Relaxed surfaces of MgZrN2 (R-3m)

Miller indices refer to the conventional cell with roughly a = 3.2 Å, c = 15.6 Å. A slab's termination, or an adsorbate's site, needn't be the most stable one. Unless it was free, the lattice is the bulk crystal's, which may come from another functional.

A (10-14) slab (7 Mg, 14 N and 7 Zr atoms), relaxed in r2SCAN:
28
Lattice="3.2137 0 0 0 6.3293 0 0 0 28.5974" pbc="T T F"
N 0 3.104 7.529
Mg 1.607 1.515 7.596
Zr 1.607 4.554 7.597
N 0 6.149 7.599
N 1.607 4.694 9.712
Zr 0 6.278 9.745
N 1.607 1.449 9.84
Mg 0 3.088 9.806
Zr 1.607 1.524 12.05
Mg 1.607 4.704 12.042
N 0 6.323 12.005
N 0 3.072 12.076
Mg 0 0 14.299
N 1.607 1.631 14.263
Zr 0 3.165 14.299
N 1.607 4.698 14.334
N 0 3.257 16.521
Zr 1.607 4.806 16.548
N 0 0.006 16.592
Mg 1.607 1.625 16.556
Mg 0 3.241 18.791
N 1.607 4.88 18.758
Zr 0 0.052 18.852
N 1.607 1.635 18.886
N 0 0.18 20.999
Zr 1.607 1.775 21
Mg 1.607 4.815 21.001
N 0 3.225 21.068
